Relaxed structures: amorphous SiO2/HfO2 with an oxide layer of 75% Ga and 25% Sr

Each slab has the added oxide between SiO2 below and HfO2 above. Learned potentials melted, quenched and relaxed it. DFT then relaxed only its middle, for up to 12 steps.

A slab (Ga6Hf24O107Si24Sr2), relaxed in r2SCAN:
163
Lattice="10.5 0 0 0 10.5 0 0 0 29" pbc="T T F"
O 5.676 0.878 5.315
O 5.989 3.707 5.447
O 4.788 8.552 5.531
O 7.83 5.786 5.722
O 5.156 6.067 6.077
Si 5.198 10.013 6.134
Si 5.959 2.256 6.197
Si 6.423 5.077 6.223
O -0.001 6.681 6.17
O 2.629 6.923 6.209
Si 4.192 7.309 6.437
O 2.158 2.069 6.591
O 1.403 4.589 6.586
Si 8.938 6.659 6.577
O 8.448 8.192 6.57
O 8.978 0.225 6.805
O 7.445 2.252 6.82
O 3.774 10.405 6.803
Si 1.363 6.176 6.909
O 10.113 2.678 7.113
O 6.44 9.789 7.155
O 4.737 2.256 7.297
Si 1.163 3.161 7.273
Si 3.377 1.341 7.387
Si 8.837 1.728 7.417
Si 8.029 9.513 7.363
O 6.666 4.734 7.817
O 4.245 7.67 8.034
O 8.926 6.031 8.088
O 1.363 6.406 8.537
O 6.693 7.176 8.658
O 1.645 3.34 8.828
Si 7.486 5.762 8.771
O 2.813 1.052 8.884
O 8.643 1.626 9.025
O 8.263 9.516 8.973
Si 5.213 7.354 9.275
O 0.263 10.487 9.374
Si 9.132 0.214 9.658
Si 2.432 2.337 9.807
O 4.664 5.832 9.814
O 7.855 5.089 10.143
Si 1.581 6.632 10.118
O 3.692 3.207 10.322
O 2.152 5.212 10.636
O 5.424 8.203 10.646
Si 3.758 4.808 10.705
O 2.639 7.787 10.705
Si 0.575 0.401 10.939
O 1.458 1.791 11.022
O 0.421 7.218 11.153
O 9.441 0.473 11.263
O 6.165 3.754 11.611
Si 7.286 4.877 11.621
Si 1.561 8.208 11.918
O 1.274 9.805 11.851
O 6.768 6.345 12.078
Si 6.008 7.779 12.125
O 3.944 4.83 12.288
O 8.553 4.431 12.521
O 7.076 8.9 12.612
Ga 5.544 3.009 13.15
Sr 1.864 3.696 13.309
O 4.869 7.562 13.269
O 6.83 1.76 13.427
O 3.949 2.186 13.394
O 1.819 7.972 13.47
Ga 4.4 5.854 13.719
Si 9.134 4.024 13.95
O 9.364 2.43 14.066
Si 7.776 9.061 14.079
O 8.67 10.448 14.191
O 10.405 4.985 14.269
Si 8.046 1.455 14.39
O 5.599 4.581 14.363
O 8.848 7.887 14.364
O 1.771 1.585 14.625
O 2.875 5.526 14.656
Si 3.376 1.46 14.752
O 3.752 10.397 15.003
Ga 2.262 7.151 15.078
O 8.228 4.53 15.191
O 6.652 9.144 15.218
Hf 9.364 6.355 15.511
Sr 0.659 10.133 15.455
Ga 4.922 9.203 15.652
O 7.577 1.706 15.908
Ga 6.551 4.919 15.855
O 0.644 7.388 15.946
O 3.947 2.358 15.987
O 3.783 7.778 16.041
O 7.283 6.57 16.276
O 9.659 0.608 17.434
O 6.19 4.01 17.406
O 9.697 5.859 17.434
O 2.014 1.001 17.627
O 5.495 9.14 17.581
O 1.95 8.879 17.703
Hf 7.397 2.223 17.767
O 9.165 3.289 17.824
O 1.896 3.524 17.768
O 9.033 8.418 17.811
Hf 3.609 2.262 17.895
O 5.51 1.488 18.003
Ga 3.702 7.744 17.975
Hf 7.046 7.668 17.977
Hf 0.337 2.115 18.147
Hf 0.476 7.416 18.119
O 2.388 6.409 18.205
O 5.197 6.599 18.362
Hf 9.164 10.032 19.133
O 7.53 0.762 19.186
Hf 9.157 4.83 19.176
Hf 5.806 4.894 19.228
O 7.525 6.085 19.189
Hf 1.969 4.812 19.271
Hf 2.078 10.153 19.253
Hf 5.562 10.358 19.25
O 3.725 0.859 19.508
O 3.929 3.857 19.461
O 0.307 6.022 19.623
O 3.819 8.78 19.632
O 0.338 0.807 19.659
O 0.329 3.503 19.745
O 7.342 3.545 19.688
O 0.352 8.759 19.706
O 7.22 8.841 19.68
O 2.097 4.697 21.353
O 5.594 4.7 21.353
O 9.088 4.701 21.354
O 2.095 9.947 21.354
O 5.595 9.951 21.355
O 9.088 9.952 21.355
O 2.1 2.171 21.545
O 2.101 7.422 21.546
O 5.6 2.174 21.551
O 9.1 2.175 21.551
O 5.601 7.424 21.551
O 9.099 7.426 21.551
Hf 0.35 3.288 21.837
Hf 3.85 3.289 21.837
Hf 7.348 3.291 21.84
Hf 0.35 8.538 21.838
Hf 3.851 8.538 21.839
Hf 7.349 8.541 21.842
Hf 2.1 0.702 22.937
Hf 5.6 0.703 22.94
Hf 9.099 0.705 22.94
Hf 2.1 5.951 22.936
Hf 5.6 5.951 22.939
Hf 9.099 5.954 22.939
O 0.347 4.659 23.305
O 3.85 4.657 23.309
O 7.345 4.661 23.312
O 0.347 9.909 23.307
O 3.85 9.908 23.31
O 7.345 9.912 23.315
O 0.352 1.85 23.364
O 3.848 1.85 23.364
O 7.351 1.853 23.366
O 0.352 7.099 23.363
O 3.849 7.099 23.365
O 7.351 7.102 23.366

A slab (Ga6Hf24O107Si24Sr2), relaxed in r2SCAN:
163
Lattice="10.5 0 0 0 10.5 0 0 0 29" pbc="T T F"
O 1.223 1.496 5.492
O 0.797 4.043 5.485
O 8.543 4.627 5.461
O 10.306 6.548 5.483
O 5.775 4.204 5.722
O 3.434 2.932 5.777
O 0.224 9.252 5.821
Si 10.056 5 5.966
Si 1.808 2.898 6.101
Si 1.114 0.074 6.274
Si 7.151 4.893 6.285
O 6.842 6.506 6.317
O 2.092 7.518 6.313
O 2.669 10.062 6.327
Si 0.482 7.724 6.365
O 4.549 8.046 6.623
Si 4.738 3.371 6.679
Si 3.081 8.616 6.961
Si 5.918 7.465 7.254
O 5.706 2.26 7.45
O 0.391 0.531 7.642
O 10.038 4.964 7.597
O 1.788 3.089 7.739
O 7.397 4.171 7.732
O 6.677 8.809 7.736
O 8.363 1.619 7.827
O 4.088 4.281 7.876
O 0.072 7.45 7.941
Si 7.131 2.637 8.216
Si 9.507 0.617 8.449
O 5.611 6.534 8.547
O 2.691 8.867 8.526
Si 2.647 4.184 8.611
O 1.87 5.605 8.601
Si 0.286 5.98 8.621
O 8.942 9.605 8.554
Si 7.537 9.067 9.082
O 6.936 2.669 9.817
O 9.893 1.025 9.944
Si 6.582 6.404 9.889
O 7.637 7.693 9.925
O 6.763 10.188 9.929
O 7.604 5.162 10.037
Si 3.278 9.377 9.953
O 4.087 0.329 10.116
O 10.276 6.088 10.094
O 2.753 3.893 10.242
O 4.642 8.572 10.425
Sr 10.265 8.306 10.586
Si 7.622 3.751 10.825
Si 5.387 10.03 10.803
O 2.014 9.27 10.934
O 5.709 6.298 11.238
O 9.043 3.144 11.265
Si 9.48 1.576 11.419
Si 2.771 4.392 11.798
O 8.416 0.595 12.054
O 2.149 5.891 12.1
O 0.346 1.547 12.236
O 6.776 3.981 12.187
O 5.695 10.176 12.346
O 4.283 4.439 12.359
Si 5.691 5.193 12.421
Ga 1.895 9.653 12.754
O 2.037 3.402 12.861
O 0.172 8.995 12.883
O 2.607 0.752 13.133
Ga 7.236 0.01 13.298
Si 1.52 1.924 13.26
Si 2.097 6.661 13.534
O 2.82 8.189 13.485
O 6.126 5.823 13.825
O 7.789 8.764 13.918
O 0.634 6.648 14.215
O 6.839 1.291 14.53
O 3.268 6.136 14.539
Hf 9.808 8.569 14.598
Ga 6.909 7.282 14.681
O 0.866 1.892 14.773
O 9.398 -0.001 15.106
O 8.563 6.544 15.102
Ga 3.918 8.189 15.059
Sr 6.923 3.767 15.287
O 1.243 9.724 15.326
Si 0.333 0.581 15.568
O 4.546 9.93 15.558
Ga 3.13 4.795 15.719
O 5.556 7.619 15.841
Ga 5.867 0.652 15.889
O 4.457 3.632 15.855
O 1.3 4.513 16.043
Hf 10.176 5.82 16.073
O 0.002 7.782 16.449
O 3.083 7.951 16.718
O 8.986 4.131 16.847
O 0.428 0.71 17.182
O 5.94 2.017 17.152
Hf 1.46 9.1 17.382
O 6.506 10.075 17.407
O 6.382 4.87 17.557
O 3.265 5.192 17.62
Hf 4.816 8.987 17.559
O 3.18 10.22 17.776
Hf 4.828 3.592 17.922
Hf 1.411 4.057 18.076
O 0.04 5.78 18.072
O 2.824 2.647 18.201
Si 8.907 3.563 18.385
O 8.247 2.073 18.505
O 10.264 9.169 18.628
O 10.416 2.953 18.814
O 5.074 7.386 18.809
Hf 6.62 0.9 19.013
O 1.795 7.729 19.031
Hf 10.039 0.696 19.097
Hf 6.685 6.048 19.109
O 8.233 7.273 19.056
Hf 3.283 6.408 19.239
Hf 3.321 1.014 19.269
Hf 10.152 7.297 19.343
O 5.066 2.205 19.458
O 8.315 4.579 19.54
O 4.957 10.129 19.579
O 1.458 0.24 19.719
O 4.899 4.952 19.701
O 8.322 10.371 19.738
O 1.777 4.998 19.758
O 3.204 0.94 21.311
O 6.709 0.94 21.311
O 10.197 0.944 21.316
O 3.213 6.195 21.317
O 6.708 6.193 21.32
O 10.207 6.196 21.325
O 3.208 3.667 21.502
O 6.707 3.665 21.511
O 10.205 3.67 21.514
O 3.204 8.915 21.51
O 6.707 8.912 21.513
O 10.203 8.915 21.517
Hf 1.458 4.785 21.801
Hf 4.958 4.784 21.799
Hf 8.455 4.785 21.807
Hf 1.454 10.032 21.8
Hf 4.956 10.029 21.794
Hf 8.453 10.032 21.801
Hf 3.206 2.197 22.893
Hf 6.704 2.192 22.898
Hf 10.204 2.197 22.901
Hf 3.206 7.446 22.904
Hf 6.705 7.445 22.907
Hf 10.205 7.448 22.91
O 1.453 0.905 23.268
O 4.956 0.901 23.263
O 8.451 0.902 23.274
O 1.459 3.345 23.323
O 4.952 3.343 23.324
O 8.453 3.344 23.331
O 1.464 6.154 23.275
O 4.957 6.151 23.276
O 8.454 6.153 23.282
O 1.455 8.597 23.331
O 4.955 8.594 23.327
O 8.453 8.596 23.335

A slab (Ga6Hf24O107Si24Sr2), relaxed in r2SCAN:
163
Lattice="10.5 0 0 0 10.5 0 0 0 29" pbc="T T F"
O 4.267 8.167 5.402
O 4.216 2.88 5.53
O 5.078 5.465 5.455
O 3.462 0.288 5.645
O 9.48 2.924 5.842
O 1.594 2.156 5.924
O 6.843 3.628 5.894
O 1.657 8.867 6.041
Si 5.203 6.975 6.081
Si 3.172 1.799 6.201
Si 5.261 3.991 6.155
O 6.788 7.422 6.183
Si 3.259 9.254 6.152
O 10.28 0.239 6.277
O 8.656 5.58 6.364
O 9.494 8.159 6.413
Si 0.085 1.847 6.473
Si 8.335 3.964 6.469
Si 8.275 7.118 6.845
Si 0.212 9.227 6.764
O 4.516 6.729 7.521
O 3.715 9.208 7.722
O 3.427 1.845 7.812
O 4.916 3.97 7.767
O 8.313 3.641 8.049
O 0.013 2.103 8.075
O 0.502 9.185 8.383
O 8.092 7.309 8.465
Si 3.869 7.798 8.52
Si 4.4 2.756 8.741
Si 9.313 2.744 8.943
O 2.362 7.375 8.948
O 5.733 1.923 9.136
O 8.308 1.438 9.299
Si 0.985 8.037 9.43
O 10.434 6.81 9.494
Si 8.857 7.065 9.872
O 4.57 8.245 9.916
Si 6.875 1.165 9.957
O 3.665 3.499 9.969
O 6.314 10.149 10.166
O 9.953 3.168 10.391
O 8.252 5.677 10.534
O 1.293 8.751 10.842
Si 4.926 9.548 10.847
O 8.735 8.274 10.852
O 3.882 0.325 11.075
O 1.639 1.979 11.43
O 5.84 3.787 11.395
Si 4.229 3.969 11.406
O 7.072 1.547 11.56
Si 0.21 2.729 11.799
O 3.879 5.405 12.016
Si 2.989 1.321 12.09
Si 7.867 5.586 12.097
O 5.389 8.798 12.208
O 3.797 2.756 12.449
Si 6.805 2.916 12.361
Si 1.378 8.314 12.392
Sr 7.761 9.495 12.416
O 6.53 6.329 12.514
O 0.982 6.731 12.541
Ga 4.805 6.992 12.483
O 8.016 3.982 12.589
O 9.919 1.652 12.694
O 0.417 4.148 12.695
O 2.986 8.198 12.794
O 9.042 6.162 13.047
Si 0.055 5.644 13.244
O 0.46 9.301 13.257
O 2.79 0.563 13.462
O 6.361 2.617 13.887
Ga 10.479 0.457 13.995
O 4.651 6.819 14.451
O 8.721 10.384 14.482
Ga 3.396 8.2 14.579
Sr 4.351 3.904 14.652
Ga 7.669 3.484 14.946
O 0.159 5.86 14.916
O 7.206 8.279 14.902
O 6.738 4.994 15.202
Ga 2.759 0.621 15.333
O 1.799 7.889 15.327
O 0.949 0.986 15.449
Ga 6.323 6.757 15.381
Si 8.301 9.271 15.531
O 8.897 2.417 15.613
Si 0.442 7.255 15.71
O 3.876 9.531 15.686
O 9.72 8.385 15.81
O 3.882 1.964 15.863
O 7.988 9.811 17.055
O 5.761 6.904 17.183
Hf 9.718 2.121 17.417
O 0.362 3.808 17.448
O 0.465 6.976 17.356
O 5.556 3.688 17.529
O 5.454 0.278 17.571
O 3.085 3.922 17.569
O 3.264 7.18 17.65
O 2.847 0.228 17.666
O 8.342 3.839 17.65
O 8.438 7.034 17.698
Hf 4.209 9.115 17.743
O 10.393 0.142 17.796
Hf 4.311 2 17.828
Hf 4.417 5.436 17.998
Hf 9.637 8.795 17.994
Hf 9.618 5.358 18.057
Hf 6.909 0.158 18.974
Hf 1.513 0.244 19.136
O 8.331 1.728 19.058
Hf 6.946 3.603 19.066
Hf 1.724 3.71 19.059
Hf 6.964 7.148 19.057
Hf 1.861 7.167 19.117
O 5.804 8.813 19.08
O 0.571 2.047 19.202
O 0.619 8.786 19.337
O 5.839 1.91 19.381
O 5.846 5.446 19.389
O 0.61 5.479 19.409
O 3.082 2.018 19.518
O 3.111 8.951 19.527
O 8.326 8.962 19.538
O 8.358 5.397 19.631
O 3.148 5.474 19.598
O 1.965 0.184 21.205
O 7.215 0.181 21.205
O 1.965 3.682 21.207
O 7.213 3.683 21.207
O 1.965 7.183 21.204
O 7.215 7.179 21.204
O 4.493 0.183 21.406
O 9.745 0.18 21.405
O 4.493 3.686 21.405
O 9.743 3.677 21.406
O 4.494 7.183 21.403
O 9.744 7.18 21.402
Hf 3.383 1.934 21.689
Hf 8.632 1.929 21.691
Hf 3.382 5.435 21.69
Hf 8.633 5.429 21.689
Hf 3.382 8.932 21.69
Hf 8.633 8.931 21.689
Hf 0.721 0.178 22.793
Hf 5.968 0.181 22.792
Hf 0.719 3.678 22.792
Hf 5.968 3.683 22.793
Hf 0.718 7.179 22.791
Hf 5.97 7.181 22.791
O 2.016 1.93 23.163
O 4.822 1.935 23.218
O 7.263 1.931 23.162
O 10.075 1.928 23.217
O 2.017 5.433 23.163
O 4.825 5.435 23.217
O 7.267 5.434 23.164
O 10.076 5.429 23.215
O 2.016 8.93 23.163
O 4.824 8.931 23.216
O 7.265 8.934 23.161
O 10.075 8.929 23.216

A slab (Ga6Hf24O107Si24Sr2), relaxed in r2SCAN:
163
Lattice="10.5 0 0 0 10.5 0 0 0 29" pbc="T T F"
O 6.141 0.869 5.346
O 5.346 5.989 5.524
O 4.824 8.987 5.467
O 8.602 1.873 5.633
O 6.362 3.542 5.573
O 3.577 0.885 5.966
Si 7.016 2.098 5.973
Si 4.957 0.007 6.074
O 0.947 1.643 6.107
O 10.083 3.88 6.096
Si 5.143 7.518 6.134
O 1.465 5.712 6.2
O 9.335 6.486 6.157
Si 9.977 2.309 6.442
Si 5.979 4.816 6.503
O 6.708 7.78 6.614
Si 10.425 5.354 6.652
Si 2.174 0.802 6.787
O 1.809 9.721 6.759
Si 7.979 6.825 7.032
O 3.753 7.246 6.997
O 7.331 5.355 7.222
Si 2.366 6.455 7.351
O 6.782 2.084 7.586
O 5.356 10.391 7.672
O 5.014 4.557 7.783
O 1.222 7.476 7.896
O 9.706 1.882 7.988
Si 1.21 9.049 8.106
O 10.347 5.186 8.268
Si 6.513 0.741 8.443
O 2.41 1.189 8.383
O 8.545 7.534 8.352
O 10.334 9.829 8.382
O 2.702 5.34 8.478
O 7.905 10.429 8.461
Si 9.359 0.531 8.823
Si 4.13 4.897 9.099
O 2.257 9.328 9.353
O 4.128 3.286 9.592
Si 2.499 0.38 9.781
O 6.122 1.331 9.863
Si 10.253 5.344 9.853
Si 8.395 7.497 9.964
O 8.804 5.949 10.316
O 9.359 1.003 10.376
Si 4.815 2.095 10.466
O 0.09 3.905 10.502
O 3.818 0.794 10.571
O 4.301 5.607 10.563
O 0.834 6.356 10.561
O 6.997 7.951 10.645
O 9.495 8.511 10.634
O 1.355 0.717 10.845
Si 10.464 1.007 11.557
O 2.456 3.921 11.802
O 5.271 2.693 11.852
Si 0.82 3.753 11.954
Si 3.516 5.171 11.95
Si 1.038 6.48 12.175
Si 9.656 8.759 12.234
Si 6.736 8.228 12.268
O 0.199 2.345 12.446
O 2.649 6.492 12.411
O 10.064 10.296 12.566
O 0.428 5.091 12.835
O 6.1 6.824 12.756
O 0.35 7.802 12.768
O 5.905 9.476 12.763
O 8.252 8.412 12.943
O 4.496 4.837 13.238
Ga 4.937 2.732 13.595
Sr 3.824 9.424 13.936
Si 5.464 6.03 14.012
O 3.633 1.613 14.13
O 6.343 2.555 14.657
Sr 7.365 0.26 14.793
O 4.455 7.048 14.763
O 6.528 5.283 14.875
O 1.917 8.091 15.13
O 1.152 2.725 15.167
O 8.869 2.187 15.311
Hf 7.712 3.782 15.581
O 9.762 10.22 15.661
Ga 0.01 1.484 15.789
Ga 0.536 4.282 15.774
O 9.365 5.012 15.799
O 5.136 0.038 15.932
Ga 3.619 1.175 15.89
Ga 3.006 6.829 15.867
Ga 0.774 9.213 15.919
O 2.007 0.177 16.081
O 2.111 5.232 16.053
O 7.585 3.855 17.514
O 7.338 9.31 17.591
O 0.176 1.331 17.743
O 3.67 1.639 17.675
O 0.351 4.024 17.737
O 7.598 6.594 17.739
O 3.432 6.747 17.67
O 7.333 1.262 17.843
O 0.408 9.251 17.773
O 0.289 6.563 17.891
O 3.774 9.466 17.964
Hf 5.659 10.429 17.994
Hf 9.03 5.324 18.073
Hf 8.986 10.445 18.141
Hf 1.926 5.389 18.19
Hf 2.085 10.477 18.286
Hf 0.263 2.66 19.329
Hf 7.258 2.722 19.272
O 5.525 3.738 19.262
O 2.252 3.779 19.339
Hf 7.252 7.742 19.272
Hf 3.954 2.659 19.44
Hf 0.283 7.897 19.426
Hf 3.912 7.886 19.375
O 5.642 9.039 19.464
O 9.038 9.018 19.521
O 9.045 3.793 19.551
O 5.498 1.202 19.74
O 2.021 9.015 19.685
O 9.116 1.233 19.772
O 1.986 1.284 19.809
O 9.091 6.488 19.844
O 5.509 6.616 19.837
O 2.037 6.504 19.858
O 0.3 2.407 21.48
O 3.793 2.409 21.478
O 7.301 2.406 21.477
O 0.298 7.656 21.475
O 3.793 7.659 21.475
O 7.301 7.657 21.472
O 0.304 5.129 21.671
O 3.801 5.133 21.67
O 7.303 5.131 21.664
O 0.303 10.38 21.669
O 3.801 10.384 21.669
O 7.303 10.382 21.671
Hf 2.051 1.001 21.962
Hf 5.553 0.999 21.961
Hf 9.053 0.998 21.962
Hf 2.051 6.25 21.961
Hf 5.553 6.248 21.956
Hf 9.054 6.248 21.957
Hf 0.303 3.663 23.064
Hf 3.801 3.666 23.061
Hf 7.304 3.665 23.057
Hf 0.302 8.912 23.059
Hf 3.801 8.915 23.059
Hf 7.303 8.911 23.058
O 2.051 2.373 23.434
O 5.551 2.374 23.429
O 9.053 2.371 23.433
O 2.049 7.623 23.43
O 5.552 7.622 23.424
O 9.051 7.62 23.427
O 2.054 4.816 23.491
O 5.555 4.814 23.485
O 9.051 4.814 23.486
O 2.053 10.065 23.488
O 5.552 10.063 23.487
O 9.053 10.061 23.489

A slab (Ga6Hf24O107Si24Sr2), relaxed in r2SCAN:
163
Lattice="10.5 0 0 0 10.5 0 0 0 29" pbc="T T F"
O 1.266 4.502 5.381
O 0.423 7.21 5.49
O 9.204 5.132 5.558
O 2.024 1.841 5.707
O 6.231 4.824 5.746
O 7.524 7.031 5.815
O 1.295 9.807 5.775
Si 0.225 5.643 5.946
O 9.134 9.117 5.929
O 6.347 9.361 5.896
O 3.734 3.728 6.09
Si 2.143 3.384 6.21
Si 7.704 5.474 6.153
Si 0.193 8.676 6.215
O 3.873 10.435 6.298
Si 2.305 0.413 6.44
Si 7.675 8.526 6.377
Si 4.957 4.532 6.775
Si 5.14 9.681 6.971
O 4.251 5.845 7.413
O 0.579 5.734 7.54
O 7.866 5.01 7.701
O 4.654 8.32 7.711
O 1.551 3.405 7.752
O 0.396 8.59 7.806
O 2.048 0.667 8.024
O 5.615 3.677 7.992
O 7.579 8.41 8.002
O 5.914 10.472 8.173
O 7.849 2.363 8.441
Si 7.139 3.821 8.521
Si 4.088 7.032 8.501
Si 1.022 4.642 8.664
O 2.556 7.418 8.851
Si 7.001 9.549 8.996
Si 1.189 8.236 9.154
O 8.231 10.475 9.446
Si 2.231 0.493 9.609
O 2.402 4.655 9.69
O 3.832 0.644 9.811
Si 7.958 1.529 9.85
O 10.393 4.726 9.817
O 4.915 6.63 9.794
O 7.059 4.376 10.047
O 0.16 7.357 10.044
O 1.646 9.538 9.997
O 6.381 1.618 10.389
O 6.265 9.07 10.367
O 1.52 1.568 10.594
Si 4.85 1.44 10.774
O 8.96 2.058 10.909
Si 10.293 6.002 10.86
O 4.214 2.927 11.068
Si 3.068 4.147 11.085
Si 7.427 5.052 11.441
O 8.772 5.947 11.378
Si 4.83 6.584 11.4
O 3.75 5.443 11.816
Si 5.602 9.324 11.831
O 6.285 6.14 11.932
O 5.008 0.361 12.05
O 4.523 8.081 11.99
O 0.814 5.995 12.095
Si 1.539 1.973 12.179
O 2.017 3.538 12.18
O 7.407 3.947 12.622
O 6.69 9.186 13.014
O 2.506 1.086 13.133
O 0.227 1.756 13.066
Sr 8.291 1.762 13.246
Ga 1.189 6.029 13.807
Ga 7.211 4.675 14.337
O 7.876 6.396 14.309
Ga 6.719 7.911 14.258
Sr 4.266 2.193 14.517
O 2.75 6.631 14.683
O 0.296 7.55 14.671
Hf 1.068 0.807 14.754
O 5.451 4.438 14.836
O 0.595 4.736 14.934
O 9.543 0.41 14.993
O 2.437 9.8 15.146
O 8.357 3.532 15.165
O 8.118 8.7 15.247
O 1.931 2.5 15.257
O 5.329 7.438 15.261
Ga 9.168 7.19 15.417
Ga 1.907 8.062 15.469
Hf 4.432 5.804 15.848
Si 1.551 3.901 15.957
Si 8.511 10.127 15.989
O 7.107 0.415 16.218
O 2.959 4.493 16.384
Ga 9.306 4.267 16.501
O 4.414 1.167 16.732
O 1.192 0.652 16.949
O 9.116 6.149 16.898
O 0.472 3.707 17.185
Hf 3.081 10.228 17.186
O 2.097 8.332 17.269
O 9.21 9.565 17.323
O 5.121 5.627 17.719
Hf 6.088 0.754 17.923
O 4.899 9.441 17.895
O 8.286 4.099 18.033
O 1.388 6.059 18.497
O 8.074 1.05 18.649
O 5.939 2.558 18.833
Hf 0.982 1.113 18.871
O 2.331 2.533 18.853
Hf 8.552 6.125 18.911
O 7.183 7.665 19.016
Hf 5.008 4.303 19.17
Hf 1.554 7.828 19.168
Hf 8.557 9.382 19.224
O 2.495 10.24 19.159
Hf 1.31 4.203 19.256
O 9.822 7.716 19.281
O 10.237 2.575 19.536
Hf 8.274 2.819 19.494
Hf 5.272 8.31 19.459
O 3.46 7.619 19.668
O 6.492 10.067 19.767
O 3.211 4.822 19.883
O 6.771 5.061 19.858
O 9.957 5.076 19.899
O 10.202 10.319 19.888
O 1.398 3.761 21.448
O 8.398 3.756 21.448
O 1.393 9.007 21.448
O 4.902 3.753 21.451
O 4.9 9.004 21.453
O 8.39 9.007 21.451
O 1.399 1.031 21.649
O 1.397 6.284 21.634
O 4.896 6.278 21.641
O 8.394 6.281 21.638
O 4.899 1.028 21.656
O 8.396 1.032 21.652
Hf 3.144 5.164 21.931
Hf 6.646 5.162 21.931
Hf 10.145 5.166 21.926
Hf 3.146 10.417 21.944
Hf 6.647 10.415 21.945
Hf 10.146 10.417 21.937
Hf 1.399 2.503 23.034
Hf 4.9 2.499 23.038
Hf 8.4 2.502 23.036
Hf 1.395 7.748 23.027
Hf 4.897 7.745 23.032
Hf 8.395 7.746 23.03
O 3.146 3.791 23.403
O 6.65 3.79 23.406
O 10.147 3.792 23.399
O 3.141 9.035 23.406
O 6.644 9.034 23.411
O 10.141 9.037 23.402
O 6.65 1.349 23.472
O 3.148 1.351 23.47
O 10.15 1.351 23.465
O 3.143 6.596 23.457
O 6.645 6.594 23.458
O 10.146 6.596 23.453

A slab (Ga6Hf24O107Si24Sr2), relaxed in r2SCAN:
163
Lattice="10.5 0 0 0 10.5 0 0 0 29" pbc="T T F"
O 4.432 2.27 5.363
O 1.666 3.479 5.48
O 6.175 0.134 5.649
O 9.395 3.806 5.707
O 7.003 2.709 5.781
O 8.606 9.774 6.032
Si 5.783 1.675 6.09
Si 3.135 2.977 6.096
O 7.207 5.324 6.323
O 6.801 7.912 6.305
Si 0.353 3.848 6.431
Si 7.929 3.869 6.434
O 0.163 8.031 6.355
Si 7.053 9.508 6.475
O 0.58 0.2 6.589
O 3.737 4.37 6.661
O 2.503 6.864 6.808
Si 10.016 9.482 6.772
O 0.433 5.36 7.048
O 2.725 1.775 7.102
Si 6.63 6.561 7.21
Si 0.928 6.899 7.261
Si 3.577 5.791 7.407
O 5.041 6.431 7.499
Si 1.262 1.297 7.591
O 0.365 2.667 7.578
O 5.627 1.62 7.725
O 8.175 3.65 8.02
O 6.676 9.743 8.048
O 9.646 9.429 8.34
O 7.392 6.573 8.655
Si 6.426 0.661 8.782
O 2.892 5.455 8.838
O 0.65 7.372 8.816
O 1.536 0.612 9.02
O 7.923 1.244 9.045
Si 8.106 2.834 9.415
Si 10.265 8.533 9.522
O 5.605 0.263 10.079
O 4.352 3.912 10.197
Si 2.913 4.628 10.223
Si 7.71 6.936 10.216
O 6.768 3.124 10.314
O 9.395 3.092 10.252
O 8.92 8.074 10.29
O 1.714 3.622 10.416
Si 1.616 0.162 10.548
O 0.703 9.309 10.589
O 8.459 5.719 11.031
O 3.137 10.398 11.022
O 6.529 7.499 11.115
Si 5.427 3.251 11.182
Ga 0.258 3.108 11.349
Si 4.68 0.3 11.42
O 0.958 1.281 11.515
O 2.909 5.659 11.534
O 4.842 1.877 11.824
O 0.323 5.289 12.125
O 5.647 4.251 12.447
Si 9.282 5.906 12.416
Sr 7.818 9.385 12.35
Sr 4.631 7.434 12.532
O 5.243 9.754 12.465
Si 1.754 5.922 12.676
O 1.764 7.513 12.882
O 9.898 2.576 13.03
O 9.429 7.395 13.021
Ga 0.515 1.143 13.367
O 10.329 10.007 13.361
O 8.661 4.96 13.581
Si 5.642 3.897 14.034
O 1.931 1.919 14.124
O 2.166 5.269 14.097
Hf 0.491 8.396 14.216
O 4.299 3.089 14.417
Ga 8.76 2.829 14.467
O 6.952 3.077 14.481
O 5.417 5.449 14.669
O 7.625 9.583 14.651
Si 2.965 2.563 15.119
O 2.137 9.026 15.219
Ga 9.014 5.559 15.271
O 9.208 1.21 15.416
O 0.019 6.59 15.427
Si 8.612 10.197 15.708
Ga 1.511 5.438 15.804
O 9.675 3.869 15.853
O 7.517 6.18 16.008
O 9.912 9.152 15.995
O 2.341 3.744 16.17
Si 6.032 5.619 16.182
O 3.358 1.449 16.274
Hf 3.123 9.916 16.697
O 5.872 4.159 16.817
O 4.93 9.194 16.761
O 7.895 10.035 17.224
O 5.383 6.643 17.308
O 1.421 6.479 17.427
O 1.137 1.53 17.639
Hf 10.022 2.873 17.68
Hf 10.392 8.136 17.713
Hf 6.524 8.584 17.749
O 8.219 1.93 17.791
O 8.391 7.526 17.945
O 1.541 9.236 17.898
Hf 2.92 2.775 18.051
O 4.881 2.204 18.339
Hf 6.712 3.189 18.326
O 8.684 4.362 18.377
O 0.966 3.952 18.572
O 3.417 4.648 18.771
O 3.38 10.399 18.77
O 9.931 9.669 19.109
Hf 8.3 0.465 19.2
O 6.373 9.918 19.226
Hf 1.276 0.337 19.251
Hf 1.582 5.699 19.257
Hf 4.814 6.001 19.251
Hf 8.209 6.034 19.28
Ga 4.947 0.643 19.425
O 6.435 4.77 19.513
O 10.221 6.77 19.577
O 9.998 1.73 19.673
O 6.467 7.295 19.657
O 2.655 1.989 19.835
O 3.117 7.029 19.768
O 6.744 1.825 19.862
O 1.302 0.652 21.387
O 4.804 0.656 21.387
O 8.31 0.651 21.388
O 1.301 5.902 21.388
O 4.8 5.904 21.386
O 8.31 5.903 21.388
O 1.302 3.18 21.583
O 4.798 3.183 21.58
O 8.299 3.18 21.585
O 1.298 8.43 21.587
O 4.798 8.431 21.584
O 8.296 8.429 21.586
Hf 3.05 2.068 21.871
Hf 6.548 2.07 21.872
Hf 10.05 2.067 21.871
Hf 3.047 7.319 21.872
Hf 6.546 7.319 21.874
Hf 10.048 7.317 21.874
Hf 1.301 4.653 22.972
Hf 4.799 4.654 22.971
Hf 8.302 4.654 22.972
Hf 1.299 9.904 22.973
Hf 4.799 9.905 22.972
Hf 8.299 9.903 22.973
O 3.049 0.699 23.343
O 6.551 0.699 23.342
O 10.051 0.697 23.345
O 3.049 5.95 23.345
O 6.55 5.948 23.343
O 10.052 5.948 23.347
O 3.051 3.508 23.397
O 6.547 3.509 23.396
O 10.051 3.507 23.395
O 3.05 8.759 23.398
O 6.545 8.758 23.4
O 10.047 8.757 23.397
